Relaxed surfaces of Sc5Ti2B8C2H2 (R3m)

Miller indices refer to the conventional cell with roughly a = 3.1 Å, c = 65.7 Å. A slab's termination, or an adsorbate's site, needn't be the most stable one. Unless it was free, the lattice is the bulk crystal's, which may come from another functional.

A (0001) slab (8 B, 2 C, 2 H, 5 Sc and 2 Ti atoms), relaxed in r2SCAN with the first 11 atoms held:
19
Lattice="3.1408 0 0 -1.5704 2.72 0 0 0 35.6874" pbc="T T F"
Sc 1.57 0.907 11.839
B 0 0 13.603
B 0 1.813 13.607
Sc 1.57 0.907 15.369
B 0 0 17.129
B 0 1.813 17.13
Sc 1.57 0.907 18.903
B 0 1.813 20.635
B 0 0 20.675
Ti 1.57 0.907 22.341
C 0 1.813 23.477
H 0 0 7.3
Sc 1.57 0.907 8.348
B 0 1.813 10.037
B 0 0 10.079
Ti 0 0 24.751
C 1.57 0.907 25.974
Sc 0 1.813 27.251
H 0 0 28.315

A (0 1 -1 11) slab (40 B, 10 C, 10 H, 25 Sc and 10 Ti atoms), relaxed in r2SCAN with the first 40 atoms held:
95
Lattice="3.1408 0 0 1.5704 24.1341 0 0 0 28.6453" pbc="T T F"
Ti 3.141 12.764 11.79
B 1.57 10.872 11.927
B 1.57 2.937 12.309
Sc 3.141 0.953 12.404
B 3.141 23.121 12.507
H 3.141 18.883 12.575
B 3.141 10.461 12.736
Sc 1.57 8.51 12.846
B 3.141 6.519 12.938
Sc 1.57 17.6 12.989
C 3.141 16.066 13.288
B 1.57 22.716 13.319
Sc 3.141 20.765 13.43
Ti 1.57 14.582 13.611
B 1.57 6.146 13.765
Sc 3.141 4.167 13.862
C 3.141 13.049 13.91
H 1.57 19.591 13.892
B 1.57 2.185 13.958
Ti 1.57 11.64 14.267
B 3.141 9.748 14.404
B 3.141 1.813 14.786
Sc 3.141 23.963 14.881
B 1.57 21.997 14.984
H 1.57 17.759 15.052
B 1.57 9.337 15.213
Sc 3.141 7.386 15.323
B 1.57 5.395 15.415
Sc 3.141 16.476 15.466
C 1.57 14.942 15.765
B 3.141 21.592 15.796
Sc 1.57 19.641 15.906
Ti 3.141 13.458 16.087
B 3.141 5.022 16.241
Sc 1.57 3.043 16.339
B 3.141 1.061 16.435
C 1.57 11.925 16.387
H 3.141 18.467 16.369
Ti 3.141 10.516 16.744
B 1.57 8.624 16.881
H 3.141 21.19 7.191
Sc 3.141 3.179 7.482
B 1.57 1.386 7.742
Sc 1.57 19.811 7.915
C 3.141 18.315 8.302
B 3.141 0.921 8.378
Sc 3.141 23.111 8.382
Ti 1.57 16.824 8.784
H 1.57 21.871 8.815
Sc 3.141 6.401 8.978
C 3.141 15.269 9.012
B 1.57 4.448 9.06
Ti 1.57 13.883 9.395
B 3.141 12.065 9.664
B 3.141 4.09 9.838
H 1.57 20.032 9.94
B 3.141 0.101 10.017
Sc 1.57 2.099 9.987
B 1.57 11.606 10.232
Sc 3.141 9.629 10.342
B 1.57 7.612 10.487
Sc 3.141 18.781 10.497
C 1.57 17.228 10.8
B 3.141 23.809 10.806
Sc 1.57 21.901 10.881
Ti 3.141 15.71 11.171
B 3.141 7.273 11.288
Sc 1.57 5.297 11.392
H 3.141 20.72 11.394
B 3.141 3.315 11.497
C 1.57 14.199 11.46
B 1.57 0.692 17.263
Sc 1.57 22.708 17.376
B 3.141 20.778 17.474
B 3.141 8.254 17.648
H 3.141 16.615 17.588
Sc 1.57 6.288 17.743
B 3.141 4.337 17.928
Sc 1.57 15.303 18.052
B 1.57 20.287 18.093
C 3.141 13.76 18.29
Ti 1.57 12.337 18.424
Sc 3.141 18.502 18.482
B 1.57 4.016 18.749
Sc 3.141 2.016 18.837
C 3.141 10.819 18.875
Ti 1.57 9.461 19.04
B 3.141 24.068 18.992
H 1.57 17.276 19.242
B 3.141 7.613 19.314
B 1.57 23.886 19.429
B 1.57 7.239 19.938
Sc 3.141 5.462 20.353
B 1.57 3.336 20.51
B 3.141 3.154 20.92

A (01-12) slab (32 B, 8 C, 8 H, 20 Sc and 8 Ti atoms), relaxed in r2SCAN with the first 48 atoms held:
76
Lattice="3.1408 0 0 0 22.0516 0 0 0 30.2247" pbc="T T F"
H 1.57 19.324 11.653
Sc 1.57 21.384 11.823
Sc 1.57 2.832 12.112
C 0 14.505 12.165
Sc 1.57 6.35 12.402
Sc 0 18.256 12.475
Sc 1.57 9.872 12.693
H 0 20.435 12.654
B 0 1.016 12.872
Ti 1.57 13.299 12.975
B 0 4.516 13.16
C 1.57 16.912 13.274
B 0 8.029 13.45
B 0 11.563 13.742
B 1.57 0.908 13.772
B 1.57 4.445 14.064
Ti 0 15.624 14.077
B 1.57 7.956 14.354
H 0 19.1 14.364
Sc 0 21.161 14.534
B 1.57 11.449 14.642
Sc 0 2.609 14.823
C 1.57 14.281 14.876
Sc 0 6.127 15.113
Sc 1.57 18.032 15.185
Sc 0 9.649 15.403
H 1.57 20.211 15.365
B 1.57 0.792 15.582
Ti 0 13.075 15.686
B 1.57 4.292 15.871
C 0 16.689 15.984
B 1.57 7.805 16.161
B 0 0.684 16.483
B 1.57 11.34 16.453
B 0 4.221 16.775
Ti 1.57 15.4 16.788
B 0 7.733 17.065
H 1.57 18.877 17.075
Sc 1.57 20.937 17.245
B 0 11.225 17.353
Sc 1.57 2.385 17.533
C 0 14.058 17.587
Sc 1.57 5.903 17.824
Sc 0 17.809 17.896
Sc 1.57 9.425 18.114
H 0 19.988 18.076
Ti 1.57 12.851 18.397
B 0 4.068 18.582
B 0 1.411 7.836
B 1.57 1.378 8.28
H 0 19.421 8.576
Sc 0 21.521 9.108
Sc 0 3.236 9.393
Sc 1.57 18.407 9.724
H 1.57 20.563 9.931
B 1.57 1.234 10.142
B 1.57 4.601 10.586
C 0 17.136 10.552
B 0 1.12 11.025
B 0 4.667 11.352
Ti 1.57 15.876 11.48
C 1.57 16.471 18.707
B 0 7.562 18.906
B 0 11.155 19.148
B 1.57 4.118 19.336
Ti 0 15.202 19.322
B 1.57 7.47 19.783
B 1.57 11.03 20.042
C 1.57 13.965 20.272
Sc 0 5.447 20.533
Sc 0 9.239 20.846
Ti 0 12.777 20.85
B 1.57 7.265 21.664
B 1.57 11.083 21.891
B 0 7.225 22.107
B 0 11.114 22.352

A (01-15) slab (32 B, 8 C, 8 H, 20 Sc and 8 Ti atoms), relaxed in r2SCAN with the first 38 atoms held:
76
Lattice="3.1408 0 0 1.5704 22.4396 0 0 0 28.5738" pbc="T T F"
B 3.141 2.61 11.712
Ti 3.141 11.53 11.701
Sc 1.57 16.512 11.803
Sc 1.57 0.695 12.243
H 1.57 18.653 12.244
B 1.57 9.715 12.252
B 3.141 6.06 12.424
C 3.141 15.081 12.433
B 1.57 21.24 12.778
Sc 1.57 4.152 12.956
B 3.141 9.493 13.132
Ti 1.57 13.705 13.075
B 3.141 2.24 13.487
Sc 1.57 7.613 13.67
C 3.141 12.276 13.706
B 3.141 21.024 13.659
H 1.57 17.122 13.78
B 3.141 5.692 14.2
Sc 1.57 19.146 14.198
B 1.57 2.06 14.376
Ti 1.57 10.981 14.365
Sc 3.141 15.962 14.466
Sc 3.141 0.146 14.907
B 3.141 9.165 14.916
H 3.141 18.103 14.908
B 1.57 5.511 15.088
C 1.57 14.532 15.097
B 3.141 20.69 15.442
Sc 3.141 3.603 15.62
Ti 3.141 13.155 15.739
B 1.57 8.943 15.796
B 1.57 1.69 16.151
Sc 3.141 7.064 16.334
B 1.57 20.474 16.323
C 1.57 11.727 16.37
H 3.141 16.572 16.444
B 1.57 5.143 16.863
Sc 3.141 18.597 16.861
B 1.57 22.227 7.802
H 1.57 18.105 8.054
B 3.141 22.148 8.252
Sc 1.57 20.153 8.833
Sc 3.141 16.955 9.063
H 3.141 19.101 9.506
Sc 3.141 1.334 9.606
C 1.57 15.593 9.754
B 3.141 21.795 10.089
Sc 3.141 4.695 10.377
Ti 3.141 14.258 10.532
B 1.57 2.817 10.871
H 3.141 17.617 11.008
B 1.57 21.561 10.956
Sc 3.141 8.145 11.091
C 1.57 12.79 11.067
Sc 3.141 19.682 11.467
B 1.57 6.243 11.568
B 3.141 1.471 17.024
Ti 3.141 10.417 16.954
Sc 1.57 15.426 17.212
Sc 3.141 21.921 17.514
B 1.57 8.67 17.553
B 3.141 4.975 17.746
C 3.141 13.988 17.787
H 1.57 17.618 17.845
Ti 1.57 12.642 18.224
Sc 1.57 3.04 18.254
B 3.141 8.451 18.423
B 3.141 1.035 18.875
Sc 1.57 6.607 19
C 3.141 11.312 18.996
B 1.57 0.951 19.338
Ti 1.57 10.071 19.425
B 3.141 4.617 19.605
B 1.57 4.516 20.068
B 3.141 8.292 20.27
B 1.57 8.263 20.736

A (01-18) slab (32 B, 8 C, 8 H, 20 Sc and 8 Ti atoms), relaxed in r2SCAN with the first 32 atoms held:
76
Lattice="3.1408 0 0 0 23.1429 0 0 0 27.1276" pbc="T T F"
B 0 3.877 11.447
Sc 1.57 18.248 11.416
Sc 0 21.442 11.515
B 0 11.122 11.929
C 0 16.754 11.878
H 1.57 20.324 12.101
Sc 1.57 9.194 12.247
B 1.57 3.596 12.309
Ti 1.57 15.313 12.357
Sc 0 1.633 12.616
B 0 7.224 12.552
C 0 13.821 12.819
B 1.57 22.832 12.929
Ti 1.57 12.458 13.324
B 1.57 6.942 13.413
H 1.57 18.626 13.45
Sc 0 4.985 13.722
B 0 10.592 13.663
B 0 22.516 13.78
B 1.57 3.024 14.03
Sc 0 17.395 13.999
Sc 1.57 20.589 14.098
B 1.57 10.27 14.512
C 1.57 15.902 14.461
H 0 19.471 14.684
Sc 0 8.341 14.83
B 0 2.743 14.892
Ti 0 14.461 14.94
B 1.57 6.372 15.135
Sc 1.57 0.781 15.199
C 1.57 12.969 15.402
B 0 21.98 15.512
Sc 0 3.294 7.492
B 1.57 1.531 7.943
H 1.57 20.338 7.879
B 0 1.141 8.619
Sc 0 6.676 8.628
Sc 0 19.05 8.755
B 1.57 4.75 8.907
Sc 1.57 22.361 8.852
C 1.57 17.6 9.274
H 0 21.173 9.446
B 0 4.468 9.719
Sc 0 10.025 9.748
Ti 0 16.165 9.895
B 1.57 8.079 9.998
Sc 1.57 2.51 10.086
B 0 0.512 10.344
C 1.57 14.643 10.278
B 0 7.805 10.828
Ti 0 13.323 10.798
H 0 19.463 10.755
Sc 1.57 5.849 11.135
B 1.57 11.412 11.12
B 1.57 0.195 11.17
Ti 0 11.602 15.83
B 0 6.128 15.997
H 0 17.807 16.09
B 1.57 9.801 16.226
B 1.57 21.553 16.174
Sc 1.57 4.179 16.264
B 0 2.169 16.7
Sc 1.57 16.56 16.681
Sc 0 19.806 16.766
B 0 9.486 17.065
C 0 15.058 17.072
B 1.57 2.043 17.176
Ti 1.57 13.671 17.349
Sc 1.57 7.591 17.428
H 1.57 18.674 17.648
B 0 5.56 17.803
C 0 12.26 17.963
Ti 1.57 10.979 18.247
B 1.57 5.391 18.254
B 0 9.116 18.884
B 1.57 9.035 19.344

A (10-17) slab (32 B, 8 C, 8 H, 20 Sc and 8 Ti atoms), relaxed in r2SCAN with the first 43 atoms held:
76
Lattice="3.1408 0 0 -1.5704 22.875 0 0 0 29.3046" pbc="T T F"
Sc 0 4.887 11.702
Sc 1.57 20.941 11.784
B 0 10.473 11.976
B 1.57 6.833 12.084
Sc 1.57 12.428 12.356
Sc 0 1.513 12.676
B 0 14.382 12.735
C 1.57 17.325 12.829
B 0 7.088 12.954
C 0 19.969 13.009
B 1.57 3.459 13.058
Sc 1.57 9.033 13.336
H 1.57 22.402 13.25
B 1.57 14.595 13.617
B 0 10.974 13.719
H 1.57 0.921 13.791
B 0 3.678 13.939
Ti 0 16.486 14.015
Ti 1.57 19.05 14.218
Sc 1.57 5.641 14.315
Sc 0 21.696 14.398
B 1.57 11.228 14.59
B 0 7.588 14.697
Sc 0 13.183 14.969
Sc 1.57 2.268 15.29
B 1.57 15.136 15.348
C 0 18.08 15.442
B 1.57 7.843 15.567
C 1.57 20.724 15.622
B 0 4.214 15.671
H 1.57 0.282 15.863
Sc 0 9.787 15.949
B 0 15.349 16.23
B 1.57 11.729 16.332
H 0 1.676 16.404
B 1.57 4.433 16.552
Ti 1.57 17.24 16.628
Ti 0 19.805 16.831
Sc 0 6.396 16.929
Sc 1.57 22.45 17.011
B 0 11.982 17.203
B 1.57 8.342 17.31
Sc 1.57 13.937 17.582
Sc 0 0.058 7.431
H 1.57 20.712 7.639
B 1.57 1.757 7.995
H 0 22.177 8.573
B 0 2.088 8.719
Sc 1.57 4.128 9.002
Sc 0 20.103 9.127
B 0 5.928 9.616
Sc 1.57 0.682 10.117
B 1.57 6.289 10.296
B 0 2.698 10.439
C 1.57 19.199 10.368
H 0 21.536 10.58
Sc 0 8.294 10.658
H 0 0.113 11.207
B 1.57 2.914 11.309
B 1.57 10.103 11.279
Ti 0 18.354 11.692
B 0 8.71 18.004
B 0 15.87 17.953
C 1.57 18.853 18.007
C 0 21.452 18.273
Sc 1.57 10.514 18.624
B 1.57 16.062 18.823
B 0 12.509 18.974
Ti 0 17.908 19.117
Ti 1.57 20.466 19.291
B 1.57 12.858 19.659
Sc 0 14.61 20.263
B 1.57 16.645 20.53
C 0 19.569 20.625
B 0 16.986 21.242
Ti 1.57 18.624 21.568
